Relaxed structures from a DFT study of interstitial H near the interface of pseudomorphic Al0.5Ga0.5N on GaN(0001)

They can include metastable forms and reference structures, such as a clean host or a free molecule. Learned potentials proposed many of the starting structures, and made any amorphous part.

A periodic cell (Al40Ga120HN160, charge -1), relaxed in r2SCAN:
321
Lattice="12.7344 0 0 0 11.0283 0 0 0 25.6158" pbc="T T T"
N 0.006 1.838 0.723
N 3.185 1.836 0.679
N 6.372 1.838 0.723
N 9.553 1.837 0.676
N 1.594 4.594 0.678
N 4.78 4.596 0.723
N 7.96 4.594 0.676
N 11.148 4.596 0.722
N 0.002 7.351 0.677
N 3.189 7.353 0.724
N 6.368 7.351 0.677
N 9.556 7.353 0.723
N 1.598 10.11 0.724
N 4.776 10.107 0.679
N 7.964 10.11 0.722
N 11.145 10.108 0.677
Ga 1.601 0.921 1.35
Ga 4.773 0.915 1.338
Ga 7.968 0.922 1.347
Ga 11.141 0.916 1.334
Ga 0.009 3.679 1.348
Ga 3.182 3.672 1.336
Ga 6.375 3.679 1.348
Ga 9.549 3.672 1.334
Ga 1.59 6.43 1.336
Ga 4.784 6.436 1.349
Ga 7.957 6.43 1.335
Ga 11.152 6.436 1.347
Ga 6.365 9.187 1.336
Ga 9.559 9.194 1.348
Ga 12.733 9.187 1.336
Ga 3.192 9.193 1.351
N 1.598 0.918 3.301
N 4.776 0.916 3.293
N 7.964 0.92 3.296
N 11.144 0.918 3.289
N 0.007 3.676 3.298
N 3.185 3.673 3.292
N 6.37 3.676 3.298
N 9.552 3.674 3.288
N 1.594 6.433 3.291
N 4.779 6.435 3.299
N 7.959 6.433 3.289
N 11.149 6.435 3.297
N 0.002 9.189 3.292
N 3.189 9.19 3.303
N 6.368 9.189 3.292
N 9.556 9.194 3.299
Ga 0.003 1.835 3.931
Ga 3.188 1.837 3.938
Ga 6.37 1.835 3.931
Ga 9.555 1.837 3.933
Ga 1.598 4.597 3.935
Ga 4.776 4.596 3.932
Ga 7.963 4.595 3.932
Ga 11.146 4.594 3.928
Ga 0.005 7.353 3.936
Ga 3.186 7.35 3.938
Ga 6.37 7.353 3.936
Ga 9.553 7.353 3.929
Ga 1.594 10.107 3.937
Ga 4.78 10.108 3.941
Ga 7.96 10.11 3.933
Ga 11.149 10.111 3.936
N 0.004 1.833 5.882
N 3.187 1.836 5.891
N 6.369 1.833 5.882
N 9.554 1.836 5.882
N 1.599 4.598 5.885
N 4.774 4.598 5.883
N 7.96 4.594 5.88
N 11.148 4.594 5.878
N 3.187 7.35 5.892
N 0.006 7.354 5.885
N 6.368 7.354 5.885
N 9.554 7.356 5.879
N 1.595 10.105 5.891
N 4.779 10.106 5.893
N 7.957 10.113 5.884
N 11.151 10.113 5.886
Ga 1.594 0.915 6.531
Ga 4.779 0.916 6.531
Ga 7.963 0.922 6.532
Ga 11.144 0.922 6.533
Ga 0.009 3.672 6.516
Ga 3.187 3.676 6.529
Ga 6.364 3.672 6.516
Ga 9.554 3.675 6.519
Ga 1.593 6.434 6.535
Ga 4.781 6.433 6.535
Ga 7.962 6.434 6.52
Ga 11.146 6.434 6.52
Ga 0.002 9.188 6.536
Ga 3.186 9.187 6.534
Ga 6.373 9.188 6.536
Ga 9.554 9.198 6.518
N 1.596 0.91 8.485
N 4.777 0.911 8.483
N 7.965 0.928 8.486
N 11.143 0.929 8.483
N 0.02 3.666 8.457
N 3.187 3.672 8.48
N 6.353 3.666 8.457
N 9.554 3.679 8.46
N 1.59 6.434 8.488
N 4.783 6.433 8.49
N 7.964 6.434 8.461
N 11.144 6.434 8.463
N -0.001 9.185 8.488
N 3.186 9.184 8.488
N 6.375 9.185 8.488
N 9.553 9.213 8.46
Ga 0.004 1.838 9.122
Ga 3.188 1.833 9.121
Ga 6.367 1.838 9.122
Ga 9.555 1.86 9.143
Ga 1.596 4.593 9.119
Ga 4.778 4.592 9.122
Ga 7.95 4.588 9.091
Ga 11.158 4.588 9.093
Ga 3.186 7.345 9.131
Ga 6.388 7.344 9.145
Ga 12.722 7.343 9.144
Ga 9.553 7.37 9.095
Ga 1.591 10.1 9.128
Ga 4.782 10.101 9.125
Ga 7.964 10.117 9.125
Ga 11.144 10.118 9.123
N 7.889 4.554 11.002
N 11.219 4.552 11.008
N 9.552 7.441 11.009
N 0.016 1.824 11.078
N 3.189 1.829 11.076
N 6.353 1.824 11.078
N 9.556 1.886 11.093
N 1.612 4.594 11.072
N 4.761 4.591 11.078
N 3.185 7.341 11.086
N 6.408 7.333 11.094
N 12.705 7.333 11.094
N 1.591 10.092 11.084
N 4.783 10.095 11.079
N 7.953 10.135 11.081
N 11.155 10.138 11.075
Ga 1.597 0.905 11.707
Ga 4.777 0.903 11.718
Ga 7.973 0.948 11.709
Ga 11.135 0.946 11.719
Ga 0.023 3.667 11.694
Ga 3.185 3.671 11.718
Ga 6.354 3.667 11.693
Ga 1.573 6.431 11.717
Ga 4.801 6.433 11.707
Ga 11.04 6.374 11.742
Ga 3.188 9.178 11.709
Ga 6.384 9.171 11.718
Ga 9.556 9.22 11.693
Ga 12.72 9.171 11.717
Ga 9.552 3.802 11.751
Ga 8.068 6.37 11.752
H 9.554 5.515 12.37
N 1.628 0.939 13.664
N 4.746 0.902 13.688
N 7.991 0.929 13.669
N 11.119 0.892 13.692
N 9.522 3.611 13.749
N 0.034 3.694 13.658
N 3.156 3.657 13.689
N 6.404 3.695 13.658
N 1.571 6.415 13.691
N 7.891 6.436 13.749
N 4.804 6.452 13.667
N 11.216 6.473 13.721
N 3.219 9.209 13.667
N 6.332 9.177 13.691
N 9.586 9.205 13.659
N 12.714 9.176 13.691
Ga 0.001 1.841 14.274
Al 3.187 1.84 14.264
Ga 6.376 1.841 14.274
Al 9.555 1.817 14.281
Al 1.592 4.595 14.263
Ga 4.784 4.597 14.274
Al 7.97 4.599 14.273
Ga 11.136 4.6 14.279
Ga 3.188 7.35 14.276
Ga 9.554 7.34 14.279
Al 0.022 7.361 14.281
Al 6.354 7.362 14.281
Ga 1.597 10.113 14.276
Al 4.778 10.112 14.265
Ga 7.963 10.102 14.273
Al 11.148 10.102 14.263
N 3.154 1.82 16.164
N 9.522 1.802 16.183
N 0.034 1.854 16.24
N 6.4 1.854 16.241
N 1.562 4.575 16.165
N 4.808 4.612 16.241
N 7.926 4.573 16.177
N 6.324 7.34 16.183
N 12.718 7.339 16.182
N 3.216 7.37 16.243
N 1.627 10.129 16.241
N 4.743 10.093 16.166
N 7.99 10.122 16.242
N 11.115 10.085 16.166
N 11.178 4.609 16.25
N 9.583 7.371 16.25
Al 1.6 0.923 16.799
Ga 4.771 0.916 16.803
Al 7.964 0.915 16.804
Ga 11.141 0.908 16.807
Al 0.007 3.678 16.801
Ga 3.179 3.672 16.802
Al 6.374 3.678 16.802
Ga 9.547 3.665 16.798
Ga 1.591 6.428 16.809
Al 4.779 6.435 16.806
Ga 7.95 6.431 16.798
Al 11.153 6.437 16.795
Al 3.191 9.193 16.8
Ga 6.36 9.188 16.808
Al 9.558 9.19 16.801
Ga 12.733 9.188 16.809
N 1.631 0.939 18.697
N 7.994 0.937 18.702
N 0.04 3.695 18.699
N 6.403 3.694 18.7
N 4.811 6.451 18.703
N 11.182 6.453 18.697
N 3.222 9.21 18.698
N 9.589 9.212 18.7
N 4.745 0.9 18.768
N 11.116 0.898 18.772
N 3.154 3.656 18.767
N 9.522 3.655 18.768
N 1.565 6.412 18.773
N 7.929 6.415 18.768
N 6.337 9.173 18.773
N 12.707 9.173 18.772
Ga 0.011 1.842 19.333
Al 3.182 1.835 19.332
Ga 6.377 1.841 19.334
Al 9.55 1.835 19.33
Al 1.591 4.591 19.334
Ga 4.785 4.598 19.334
Al 7.958 4.592 19.328
Ga 11.152 4.599 19.328
Al -0.001 7.349 19.331
Al 6.366 7.349 19.331
Ga 3.194 7.356 19.335
Ga 9.561 7.355 19.328
Ga 1.603 10.114 19.334
Al 4.774 10.107 19.334
Ga 7.969 10.112 19.335
Al 11.142 10.106 19.335
N 3.151 1.817 21.226
N 9.518 1.816 21.226
N 1.56 4.573 21.228
N 7.926 4.574 21.225
N 6.334 7.331 21.226
N 12.703 7.331 21.226
N 4.742 10.089 21.227
N 11.11 10.088 21.229
N 0.035 1.855 21.298
N 6.401 1.855 21.298
N 4.809 4.612 21.298
N 11.178 4.612 21.295
N 3.218 7.371 21.299
N 9.585 7.37 21.295
N 1.627 10.127 21.298
N 7.993 10.126 21.299
Al 1.599 0.921 21.865
Ga 4.769 0.914 21.863
Al 7.966 0.921 21.863
Ga 11.137 0.913 21.862
Al 0.007 3.678 21.863
Ga 3.178 3.67 21.863
Al 6.375 3.678 21.863
Ga 9.545 3.671 21.859
Ga 1.586 6.428 21.862
Al 4.783 6.435 21.864
Ga 7.954 6.427 21.86
Al 11.15 6.435 21.862
Al 3.191 9.193 21.865
Ga 6.361 9.184 21.862
Al 9.558 9.191 21.864
Ga 12.729 9.184 21.862
N 1.632 0.939 23.76
N 4.744 0.898 23.823
N 7.998 0.94 23.759
N 11.112 0.899 23.822
N 0.04 3.696 23.759
N 3.152 3.655 23.823
N 6.407 3.697 23.759
N 9.52 3.656 23.82
N 1.561 6.413 23.822
N 7.928 6.413 23.821
N 4.815 6.454 23.759
N 11.182 6.454 23.758
N 3.223 9.211 23.76
N 6.335 9.17 23.822
N 9.59 9.21 23.759
N 12.704 9.17 23.822
Ga 0.009 1.841 24.389
Al 3.184 1.836 24.398
Ga 6.375 1.841 24.389
Al 9.551 1.836 24.395
Al 1.592 4.593 24.397
Ga 4.784 4.598 24.389
Al 7.96 4.593 24.395
Ga 11.151 4.598 24.387
Al 0.001 7.35 24.396
Ga 3.192 7.355 24.389
Al 6.368 7.35 24.396
Ga 9.559 7.354 24.388
Ga 1.6 10.112 24.39
Al 4.776 10.107 24.398
Ga 7.967 10.112 24.388
Al 11.143 10.107 24.396

A periodic cell (Al40Ga120HN160, net moment 1 μB), relaxed in r2SCAN:
321
Lattice="12.7344 0 0 0 11.0283 0 0 0 25.6158" pbc="T T T"
N 0.005 1.84 0.729
N 3.185 1.837 0.679
N 6.372 1.84 0.729
N 9.552 1.838 0.683
N 1.593 4.595 0.681
N 4.78 4.596 0.727
N 7.961 4.594 0.683
N 11.147 4.596 0.729
N 0.001 7.351 0.681
N 3.188 7.354 0.724
N 6.369 7.351 0.681
N 9.555 7.352 0.729
N 1.597 10.11 0.725
N 4.776 10.108 0.679
N 7.963 10.112 0.727
N 11.145 10.11 0.681
Ga 1.601 0.922 1.346
Ga 4.772 0.915 1.334
Ga 7.968 0.923 1.349
Ga 11.139 0.917 1.337
Ga 0.008 3.681 1.349
Ga 3.181 3.672 1.333
Ga 6.375 3.68 1.349
Ga 9.548 3.674 1.339
Ga 1.591 6.431 1.334
Ga 4.782 6.437 1.346
Ga 7.956 6.43 1.337
Ga 11.152 6.436 1.349
Ga -0.001 9.188 1.334
Ga 3.192 9.194 1.348
Ga 6.363 9.188 1.334
Ga 9.559 9.194 1.344
N 1.599 0.919 3.297
N 4.774 0.917 3.29
N 7.965 0.921 3.304
N 11.142 0.919 3.296
N 0.004 3.679 3.304
N 3.185 3.674 3.29
N 6.373 3.679 3.304
N 9.552 3.676 3.3
N 1.595 6.434 3.29
N 4.778 6.436 3.297
N 7.959 6.431 3.296
N 11.149 6.433 3.304
N 0.003 9.19 3.29
N 3.188 9.192 3.3
N 6.366 9.19 3.29
N 9.556 9.193 3.295
Ga 0.006 1.836 3.92
Ga 3.188 1.839 3.93
Ga 6.365 1.836 3.92
Ga 9.555 1.84 3.936
Ga 1.599 4.598 3.926
Ga 4.774 4.598 3.923
Ga 7.963 4.596 3.936
Ga 11.144 4.595 3.932
Ga 0.009 7.355 3.926
Ga 3.186 7.353 3.928
Ga 6.367 7.355 3.926
Ga 9.553 7.355 3.919
Ga 1.595 10.109 3.928
Ga 4.778 10.11 3.931
Ga 7.96 10.105 3.922
Ga 11.147 10.107 3.925
N 0.01 1.835 5.876
N 3.187 1.84 5.887
N 6.362 1.835 5.876
N 9.554 1.84 5.905
N 1.601 4.599 5.881
N 4.772 4.599 5.879
N 7.963 4.595 5.905
N 11.144 4.595 5.903
N 0.01 7.356 5.881
N 3.186 7.353 5.887
N 6.363 7.356 5.881
N 9.553 7.359 5.875
N 1.596 10.11 5.886
N 4.776 10.11 5.888
N 7.959 10.103 5.879
N 11.148 10.103 5.881
Ga 1.599 0.917 6.52
Ga 4.774 0.917 6.521
Ga 7.947 0.909 6.498
Ga 11.16 0.91 6.498
Ga 0.019 3.67 6.498
Ga 3.187 3.676 6.519
Ga 6.354 3.67 6.499
Ga 9.554 3.677 6.528
Ga 1.598 6.435 6.52
Ga 4.775 6.434 6.52
Ga 7.959 6.451 6.498
Ga 11.148 6.451 6.498
Ga 0.008 9.191 6.519
Ga 3.186 9.19 6.523
Ga 6.365 9.191 6.519
Ga 9.553 9.194 6.517
N 1.599 0.918 8.481
N 4.776 0.919 8.479
N 7.937 0.9 8.458
N 11.171 0.9 8.455
N 0.032 3.665 8.457
N 3.188 3.674 8.478
N 6.342 3.665 8.458
N 1.597 6.432 8.48
N 4.777 6.432 8.482
N 7.956 6.465 8.455
N 11.152 6.466 8.457
N 0.011 9.192 8.478
N 3.187 9.19 8.483
N 6.363 9.192 8.478
N 9.554 9.195 8.481
N 9.554 3.677 8.562
Ga 9.555 1.746 9.025
Ga 7.883 4.642 9.025
Ga 11.225 4.642 9.024
Ga 0.011 1.833 9.112
Ga 3.188 1.839 9.115
Ga 6.361 1.833 9.113
Ga 1.61 4.598 9.115
Ga 4.764 4.596 9.118
Ga 0.017 7.364 9.114
Ga 3.186 7.354 9.118
Ga 6.359 7.364 9.115
Ga 9.553 7.36 9.111
Ga 1.599 10.111 9.118
Ga 4.775 10.112 9.116
Ga 7.952 10.096 9.117
Ga 11.155 10.097 9.114
N 9.555 1.793 11.015
Ga 9.554 3.677 10.995
N 7.923 4.621 11.016
N 11.185 4.619 11.017
N 3.188 1.84 11.075
N 6.37 1.839 11.076
N 12.731 1.838 11.075
N 1.596 4.595 11.074
N 4.776 4.593 11.081
N 9.55 7.349 11.075
N 0.004 7.354 11.074
N 3.183 7.351 11.08
N 6.372 7.354 11.075
N 1.592 10.109 11.08
N 4.779 10.112 11.075
N 7.957 10.109 11.08
N 11.148 10.111 11.074
Ga 1.598 0.919 11.707
Ga 4.774 0.917 11.718
Ga 7.954 0.918 11.71
Ga 11.151 0.915 11.719
Ga 0.011 3.672 11.706
Ga 3.184 3.674 11.719
Ga 6.365 3.672 11.71
Ga 1.593 6.432 11.719
Ga 4.778 6.434 11.708
Ga 7.96 6.441 11.719
Ga 11.145 6.444 11.706
Ga 0.003 9.19 11.719
Ga 3.187 9.191 11.708
Ga 6.364 9.19 11.719
Ga 9.554 9.194 11.707
H 9.554 3.678 12.912
N 1.624 0.94 13.664
N 4.75 0.904 13.689
N 7.999 0.94 13.665
N 11.11 0.901 13.69
N 0.031 3.696 13.663
N 3.155 3.657 13.688
N 6.407 3.698 13.666
N 1.563 6.415 13.689
N 7.929 6.411 13.69
N 11.177 6.448 13.663
N 4.81 6.452 13.665
N 3.218 9.21 13.664
N 6.338 9.173 13.689
N 9.585 9.205 13.665
N 12.707 9.173 13.688
N 9.524 3.659 13.925
Ga 0.005 1.838 14.288
Al 3.187 1.838 14.271
Ga 6.372 1.839 14.289
Al 9.554 1.78 14.333
Al 1.6 4.596 14.271
Ga 4.774 4.598 14.284
Al 7.911 4.625 14.334
Ga 11.202 4.628 14.343
Al 0.007 7.357 14.271
Ga 3.187 7.355 14.282
Al 6.364 7.357 14.271
Ga 9.555 7.353 14.289
Ga 1.597 10.112 14.282
Al 4.777 10.111 14.27
Ga 7.961 10.104 14.284
Al 11.148 10.103 14.272
N 3.152 1.819 16.166
N 9.519 1.806 16.206
N 0.031 1.856 16.246
N 6.4 1.856 16.248
N 1.559 4.574 16.166
N 4.806 4.611 16.243
N 7.917 4.582 16.207
N 6.336 7.333 16.167
N 12.702 7.332 16.166
N 3.215 7.369 16.241
N 9.583 7.368 16.247
N 1.623 10.127 16.241
N 4.744 10.091 16.166
N 7.99 10.126 16.244
N 11.112 10.089 16.167
N 11.183 4.617 16.28
Al 1.6 0.921 16.809
Ga 4.767 0.913 16.813
Al 7.958 0.915 16.827
Ga 11.145 0.907 16.831
Al 0.015 3.676 16.826
Ga 3.177 3.671 16.813
Al 6.364 3.676 16.827
Ga 9.544 3.671 16.835
Ga 1.586 6.428 16.813
Al 4.781 6.436 16.809
Ga 7.95 6.44 16.831
Al 11.151 6.444 16.826
Al 3.19 9.193 16.807
Ga 6.358 9.186 16.814
Al 9.557 9.194 16.811
Ga 12.731 9.185 16.813
N 1.629 0.939 18.701
N 7.992 0.937 18.714
N 0.04 3.694 18.713
N 6.401 3.694 18.713
N 4.813 6.453 18.701
N 11.18 6.457 18.713
N 3.221 9.21 18.699
N 9.588 9.211 18.703
N 4.744 0.9 18.771
N 11.116 0.898 18.782
N 3.153 3.657 18.771
N 9.521 3.657 18.784
N 1.561 6.414 18.771
N 7.929 6.418 18.783
N 6.336 9.171 18.771
N 12.705 9.171 18.771
Al 3.181 1.835 19.341
Al 9.548 1.833 19.348
Al 1.591 4.593 19.345
Ga 4.782 4.601 19.346
Al 7.954 4.593 19.348
Ga 11.155 4.601 19.349
Al 0 7.351 19.345
Ga 3.193 7.357 19.341
Al 6.362 7.351 19.345
Ga 1.602 10.114 19.341
Al 4.772 10.106 19.34
Ga 7.967 10.111 19.348
Al 11.141 10.104 19.346
Ga 0.013 1.84 19.35
Ga 6.373 1.84 19.351
Ga 9.56 7.36 19.351
N 3.15 1.818 21.231
N 9.518 1.817 21.236
N 1.559 4.575 21.233
N 7.925 4.575 21.236
N 6.333 7.332 21.233
N 12.702 7.332 21.233
N 4.742 10.089 21.23
N 11.109 10.087 21.235
N 0.034 1.856 21.306
N 6.4 1.856 21.306
N 4.808 4.614 21.304
N 11.177 4.614 21.306
N 3.217 7.371 21.299
N 9.584 7.371 21.307
N 1.626 10.128 21.3
N 7.992 10.126 21.305
Al 1.599 0.921 21.873
Ga 4.768 0.913 21.872
Al 7.965 0.921 21.874
Ga 11.136 0.913 21.873
Al 0.008 3.679 21.874
Ga 3.177 3.671 21.872
Al 6.373 3.679 21.874
Ga 9.544 3.671 21.873
Ga 1.586 6.428 21.872
Al 4.781 6.436 21.873
Ga 7.951 6.428 21.873
Al 11.15 6.436 21.874
Al 3.19 9.193 21.87
Ga 6.359 9.185 21.872
Al 9.558 9.193 21.876
Ga 12.729 9.185 21.872
N 1.631 0.94 23.764
N 4.744 0.899 23.827
N 7.998 0.941 23.765
N 11.111 0.9 23.828
N 0.039 3.697 23.765
N 3.152 3.656 23.827
N 6.406 3.697 23.765
N 9.519 3.657 23.829
N 1.56 6.414 23.826
N 7.927 6.413 23.828
N 4.814 6.455 23.764
N 11.181 6.454 23.765
N 3.222 9.211 23.761
N 6.335 9.171 23.827
N 9.589 9.211 23.767
N 12.703 9.171 23.827
Ga 0.008 1.841 24.395
Al 3.183 1.837 24.4
Ga 6.375 1.841 24.395
Al 9.551 1.837 24.403
Al 1.592 4.594 24.401
Ga 4.783 4.598 24.394
Al 7.959 4.594 24.403
Ga 11.15 4.598 24.395
Al 0 7.351 24.401
Ga 3.191 7.356 24.392
Al 6.367 7.351 24.401
Ga 9.559 7.355 24.395
Ga 1.601 10.112 24.392
Al 4.774 10.108 24.4
Ga 7.966 10.113 24.394
Al 11.143 10.108 24.402

A periodic cell (Al40Ga120HN160, net moment 1 μB), relaxed in r2SCAN:
321
Lattice="12.7344 0 0 0 11.0283 0 0 0 25.6158" pbc="T T T"
N 0 1.841 0.724
N 3.18 1.839 0.678
N 6.367 1.841 0.724
N 9.547 1.839 0.678
N 1.588 4.596 0.678
N 4.775 4.598 0.724
N 7.955 4.596 0.678
N 11.142 4.598 0.724
N 3.184 7.355 0.724
N 6.364 7.353 0.678
N 9.551 7.355 0.724
N 12.731 7.353 0.678
N 1.592 10.112 0.724
N 4.772 10.11 0.678
N 7.959 10.112 0.724
N 11.139 10.11 0.678
Ga 1.595 0.924 1.346
Ga 4.768 0.918 1.334
Ga 7.962 0.924 1.347
Ga 11.135 0.918 1.334
Ga 0.003 3.681 1.346
Ga 3.176 3.675 1.334
Ga 6.371 3.681 1.346
Ga 9.543 3.675 1.334
Ga 1.585 6.432 1.334
Ga 4.779 6.438 1.346
Ga 7.952 6.432 1.334
Ga 11.146 6.438 1.346
Ga 3.187 9.195 1.346
Ga 6.36 9.189 1.334
Ga 9.554 9.195 1.346
Ga 12.727 9.189 1.334
N 1.592 0.922 3.3
N 4.771 0.92 3.293
N 7.959 0.922 3.3
N 11.138 0.92 3.293
N 0 3.679 3.3
N 3.18 3.677 3.293
N 6.367 3.679 3.3
N 9.547 3.676 3.293
N 1.588 6.434 3.293
N 4.775 6.436 3.3
N 7.955 6.434 3.293
N 11.142 6.436 3.3
N 3.184 9.193 3.3
N 6.363 9.191 3.293
N 9.55 9.193 3.3
N 12.73 9.191 3.292
Ga 3.183 1.84 3.932
Ga 6.364 1.839 3.929
Ga 9.549 1.84 3.932
Ga 12.731 1.839 3.928
Ga 1.591 4.597 3.931
Ga 4.773 4.596 3.928
Ga 7.958 4.597 3.932
Ga 11.139 4.596 3.928
Ga -0.001 7.354 3.931
Ga 3.181 7.353 3.928
Ga 6.366 7.354 3.931
Ga 9.548 7.353 3.928
Ga 1.589 10.11 3.928
Ga 4.774 10.112 3.932
Ga 7.956 10.111 3.928
Ga 11.141 10.111 3.931
N 3.182 1.839 5.888
N 6.364 1.84 5.887
N 9.548 1.839 5.888
N 12.732 1.839 5.886
N 1.59 4.596 5.887
N 4.773 4.596 5.885
N 7.957 4.596 5.888
N 11.14 4.596 5.885
N 3.182 7.354 5.886
N 6.365 7.354 5.887
N 9.548 7.354 5.886
N 12.732 7.354 5.887
N 1.589 10.111 5.885
N 4.774 10.111 5.888
N 7.956 10.111 5.886
N 11.14 10.111 5.887
Ga 1.589 0.92 6.52
Ga 4.773 0.921 6.522
Ga 7.956 0.92 6.521
Ga 11.14 0.92 6.52
Ga 3.182 3.677 6.52
Ga 6.364 3.677 6.521
Ga 9.548 3.677 6.52
Ga 12.731 3.677 6.519
Ga 1.59 6.435 6.519
Ga 4.773 6.434 6.52
Ga 7.956 6.435 6.52
Ga 11.139 6.434 6.519
Ga 3.181 9.192 6.52
Ga 6.365 9.192 6.521
Ga 9.548 9.192 6.52
Ga 12.732 9.192 6.52
N 1.59 0.919 8.478
N 4.773 0.921 8.478
N 7.955 0.92 8.48
N 11.139 0.919 8.476
N 3.182 3.677 8.476
N 6.364 3.677 8.48
N 9.547 3.677 8.476
N 12.731 3.676 8.477
N 1.59 6.435 8.475
N 4.774 6.433 8.477
N 7.955 6.434 8.475
N 11.139 6.434 8.477
N 3.181 9.193 8.477
N 6.364 9.192 8.477
N 9.547 9.193 8.478
N 12.732 9.193 8.475
Ga 3.182 1.84 9.112
Ga 6.363 1.839 9.114
Ga 9.549 1.84 9.111
Ga 12.73 1.836 9.109
Ga 1.591 4.596 9.106
Ga 4.771 4.596 9.114
Ga 7.957 4.597 9.111
Ga 11.138 4.595 9.109
Ga 3.182 7.354 9.108
Ga 6.366 7.354 9.11
Ga 9.545 7.354 9.109
Ga 12.732 7.355 9.106
Ga 1.588 10.109 9.113
Ga 4.774 10.112 9.111
Ga 7.955 10.11 9.113
Ga 11.141 10.11 9.111
N 3.182 1.841 11.068
N 6.362 1.839 11.073
N 9.55 1.84 11.067
N 12.729 1.831 11.065
N 1.591 4.597 11.06
N 4.769 4.595 11.073
N 7.958 4.597 11.067
N 11.136 4.594 11.066
N -0.001 7.354 11.06
N 3.185 7.356 11.064
N 6.367 7.355 11.066
N 9.541 7.354 11.065
N 1.586 10.107 11.072
N 4.776 10.114 11.066
N 7.953 10.11 11.072
N 11.142 10.109 11.067
Ga 1.59 0.919 11.7
Ga 4.77 0.921 11.711
Ga 7.957 0.922 11.7
Ga 11.138 0.917 11.71
Ga 3.176 3.678 11.713
Ga 6.365 3.679 11.7
Ga 9.546 3.676 11.71
Ga 12.732 3.673 11.686
Ga 1.592 6.436 11.692
Ga 4.775 6.436 11.699
Ga 7.954 6.434 11.709
Ga 11.137 6.437 11.685
Ga 3.184 9.193 11.699
Ga 6.362 9.191 11.71
Ga 9.548 9.192 11.699
Ga 12.73 9.187 11.713
N 0.028 3.669 13.631
N 1.588 6.433 13.65
N 11.149 6.464 13.631
N 1.622 0.933 13.654
N 4.742 0.906 13.678
N 7.987 0.941 13.654
N 11.107 0.896 13.677
N 3.143 3.663 13.681
N 6.394 3.697 13.654
N 9.517 3.659 13.678
N 7.922 6.416 13.677
N 4.81 6.453 13.653
N 3.217 9.215 13.653
N 6.334 9.175 13.678
N 9.576 9.212 13.653
N 12.701 9.164 13.681
Al 3.179 1.842 14.259
Ga 6.366 1.843 14.271
Al 9.549 1.839 14.259
Ga 12.733 1.829 14.268
Al 1.573 4.607 14.259
Ga 4.77 4.598 14.27
Al 7.956 4.597 14.259
Ga 11.147 4.6 14.265
Al -0.001 7.333 14.259
Ga 3.195 7.361 14.268
Al 6.366 7.355 14.259
Ga 9.542 7.358 14.268
Ga 1.59 10.106 14.271
Al 4.775 10.115 14.259
Ga 7.957 10.114 14.271
Al 11.141 10.105 14.259
H 0.036 5.537 15.076
N 3.152 1.819 16.156
N 9.513 1.818 16.155
N 0.028 1.856 16.23
N 6.395 1.857 16.231
N 1.573 4.569 16.176
N 4.806 4.614 16.231
N 7.921 4.578 16.155
N 11.154 4.605 16.247
N 6.333 7.335 16.155
N 3.214 7.373 16.23
N 9.578 7.371 16.23
N 12.701 7.353 16.176
N 1.622 10.131 16.231
N 4.742 10.091 16.155
N 7.986 10.127 16.231
N 11.106 10.095 16.156
Al 1.596 0.925 16.796
Ga 4.767 0.914 16.801
Al 7.96 0.921 16.796
Ga 11.13 0.918 16.801
Al 0.001 3.675 16.805
Ga 3.189 3.665 16.808
Al 6.37 3.68 16.796
Ga 9.528 3.666 16.806
Ga 1.591 6.436 16.814
Al 4.78 6.437 16.797
Ga 7.949 6.43 16.801
Al 11.14 6.439 16.805
Al 3.187 9.196 16.797
Ga 6.358 9.186 16.8
Al 9.553 9.195 16.796
Ga 12.725 9.205 16.808
N 1.626 0.942 18.691
N 7.992 0.94 18.691
N 0.033 3.697 18.696
N 6.4 3.698 18.691
N 4.809 6.455 18.691
N 11.175 6.456 18.696
N 3.217 9.213 18.691
N 9.584 9.212 18.691
N 4.742 0.902 18.761
N 11.108 0.903 18.761
N 3.153 3.658 18.767
N 9.513 3.657 18.766
N 1.56 6.418 18.768
N 7.925 6.416 18.761
N 6.333 9.173 18.761
N 12.701 9.178 18.767
Ga 0.006 1.843 19.334
Al 3.179 1.836 19.333
Ga 6.373 1.844 19.332
Al 9.543 1.836 19.333
Al 1.587 4.593 19.332
Ga 4.783 4.602 19.334
Al 7.951 4.594 19.333
Ga 11.146 4.6 19.333
Ga 3.192 7.36 19.335
Al 6.361 7.351 19.33
Ga 9.555 7.359 19.334
Al 12.728 7.354 19.332
Ga 1.599 10.117 19.334
Al 4.77 10.108 19.331
Ga 7.964 10.115 19.331
Al 11.135 10.11 19.333
N 3.147 1.818 21.224
N 9.513 1.819 21.224
N 1.555 4.576 21.224
N 7.921 4.577 21.224
N 6.33 7.333 21.222
N 12.697 7.334 21.224
N 4.738 10.09 21.223
N 11.104 10.091 21.224
N 0.03 1.857 21.294
N 6.397 1.858 21.293
N 4.806 4.615 21.295
N 11.172 4.615 21.294
N 3.214 7.373 21.295
N 9.58 7.372 21.294
N 1.622 10.13 21.294
N 7.988 10.129 21.293
Al 1.595 0.923 21.865
Ga 4.765 0.915 21.863
Al 7.961 0.923 21.864
Ga 11.132 0.916 21.864
Al 0.003 3.68 21.864
Ga 3.173 3.672 21.863
Al 6.37 3.68 21.864
Ga 9.54 3.672 21.863
Ga 1.581 6.43 21.862
Al 4.779 6.438 21.865
Ga 7.948 6.43 21.863
Al 11.145 6.438 21.863
Al 3.187 9.195 21.865
Ga 6.357 9.187 21.862
Al 9.553 9.195 21.864
Ga 12.724 9.187 21.863
N 1.626 0.942 23.759
N 4.739 0.901 23.821
N 7.993 0.942 23.758
N 11.106 0.901 23.822
N 0.034 3.699 23.758
N 3.148 3.658 23.821
N 6.402 3.699 23.758
N 9.514 3.658 23.821
N 1.556 6.415 23.821
N 7.923 6.415 23.821
N 4.81 6.456 23.759
N 11.177 6.456 23.758
N 3.218 9.213 23.758
N 6.331 9.172 23.821
N 9.585 9.213 23.758
N 12.698 9.172 23.821
Ga 0.003 1.843 24.389
Al 3.179 1.838 24.396
Ga 6.37 1.843 24.389
Al 9.546 1.838 24.396
Al 1.587 4.595 24.396
Ga 4.779 4.6 24.389
Al 7.954 4.595 24.396
Ga 11.146 4.6 24.388
Ga 3.187 7.357 24.389
Al 6.363 7.353 24.397
Ga 9.554 7.357 24.388
Al 12.73 7.352 24.396
Ga 1.595 10.114 24.389
Al 4.771 10.109 24.397
Ga 7.962 10.114 24.389
Al 11.138 10.109 24.396
